Relaxed structures: Fm-3m Pt(100) on P4/nmm LaCuOSe(102)

6 cells of Pt(100) on 1 of LaCuOSe(102), with [001] along [010]; the film is strained by +2.7% and +0.9% in the plane and −3.0% along its normal. The learned potential PET-MAD placed the film on the substrate, for up to three pairs of terminations. DFT then relaxed up to 6 Å on each side of the interface, with the rest of the substrate held and the rest of the film rigid, and the same atoms of each slab alone.

The interface (Cu14La14O14Pt36Se14), relaxed in r2SCAN+rVV10:
92
Lattice="4.0426 0 0 0 11.9122 0 0 0 44.8" pbc="T T F"
O 0 1.399 7.095
Se 4.042 9.895 7.453
Cu 0.002 7.51 7.613
La 2.017 0.488 7.843
La 4.041 3.62 7.771
Se 2.021 6.237 7.85
O 2.021 2.746 8.538
Cu 2.023 8.868 8.538
Cu 0.005 10.063 9.918
O 4.042 4.103 10.021
Se 0.002 0.611 10.477
La 4.042 6.408 10.644
La 2.019 3.207 10.892
Se 2.024 8.999 11.003
O 2.022 5.494 11.475
Cu 2.024 11.438 11.455
Cu 0 0.937 12.953
O 0 6.893 12.953
Se 0 3.389 13.439
La 0 9.172 13.598
La 2.021 5.986 13.791
Se 2.021 11.77 13.95
Cu 2.021 2.309 14.437
O 2.021 8.265 14.437
Cu 0 3.681 15.921
O 0 9.637 15.921
Se 0 6.133 16.408
La 0 0.004 16.567
La 2.021 8.729 16.76
Se 2.021 2.601 16.919
Cu 2.021 5.053 17.406
O 2.021 11.009 17.406
O 0 0.469 18.89
Cu 0 6.425 18.89
Se 0 8.876 19.377
La 0 2.748 19.536
La 2.021 11.473 19.729
Se 2.021 5.345 19.888
O 2.021 1.84 20.375
Cu 2.021 7.797 20.375
Cu 4.039 9.124 21.827
O 0.001 3.194 21.877
Se 4.025 11.617 22.309
La 0.003 5.481 22.543
La 2.022 2.301 22.722
Se 2.022 8.077 22.866
Cu 1.998 10.489 23.067
O 2.024 4.559 23.355
O 0.005 6.028 24.817
Cu 0.052 11.88 24.767
Se 0.001 2.37 25.398
La 0.011 8.344 25.495
La 2.026 5.114 25.71
Se 2.06 10.872 25.693
O 2.03 7.461 26.17
Cu 2.018 1.615 26.551
Pt 2.015 11.338 28.107
Pt 4.038 1.555 28.165
Pt 2.016 7.418 28.218
Pt 2.018 3.567 28.336
Pt 4.039 5.443 28.342
Pt 4.039 9.438 28.338
Pt 2.018 1.444 30.106
Pt 4.04 11.482 30.113
Pt 4.038 3.464 30.205
Pt 2.018 5.514 30.226
Pt 4.04 7.47 30.196
Pt 2.018 9.456 30.167
Pt 4.039 9.484 32.041
Pt 4.039 1.493 32.052
Pt 2.017 3.467 32.061
Pt 4.039 5.477 32.076
Pt 2.018 7.487 32.092
Pt 2.018 11.442 32.064
Pt 2.018 1.512 33.946
Pt 4.039 3.497 33.946
Pt 2.018 5.483 33.946
Pt 4.039 7.468 33.946
Pt 2.018 9.453 33.946
Pt 4.039 11.439 33.946
Pt 4.04 1.512 35.849
Pt 2.019 3.497 35.849
Pt 4.04 5.483 35.849
Pt 2.019 7.468 35.849
Pt 4.04 9.454 35.849
Pt 2.019 11.439 35.849
Pt 2.019 1.513 37.704
Pt 4.04 3.499 37.704
Pt 2.019 5.484 37.704
Pt 4.04 7.469 37.704
Pt 2.019 9.455 37.704
Pt 4.04 11.44 37.704

The strained slab of Fm-3m Pt(100) alone (Pt36), relaxed in r2SCAN+rVV10:
36
Lattice="4.0426 0 0 0 11.9122 0 0 0 23.04" pbc="T T F"
Pt 4.037 1.528 6.851
Pt 2.016 3.513 6.851
Pt 4.037 5.498 6.851
Pt 2.016 7.484 6.851
Pt 4.037 9.469 6.851
Pt 2.016 11.455 6.851
Pt 2.015 1.528 8.703
Pt 4.037 3.513 8.703
Pt 2.015 5.498 8.703
Pt 4.037 7.484 8.703
Pt 2.015 9.469 8.703
Pt 4.037 11.454 8.703
Pt 4.036 1.527 10.584
Pt 2.015 3.513 10.584
Pt 4.036 5.498 10.584
Pt 2.015 7.484 10.584
Pt 4.036 9.469 10.584
Pt 2.015 11.454 10.584
Pt 2.015 1.527 12.471
Pt 4.036 3.513 12.471
Pt 2.015 5.498 12.471
Pt 4.036 7.484 12.471
Pt 2.015 9.469 12.471
Pt 4.036 11.454 12.471
Pt 4.037 1.528 14.375
Pt 2.016 3.513 14.375
Pt 4.037 5.498 14.375
Pt 2.016 7.484 14.375
Pt 4.037 9.469 14.375
Pt 2.016 11.454 14.375
Pt 2.016 1.529 16.23
Pt 4.037 3.514 16.23
Pt 2.016 5.499 16.23
Pt 4.037 7.485 16.23
Pt 2.016 9.47 16.23
Pt 4.037 11.456 16.23
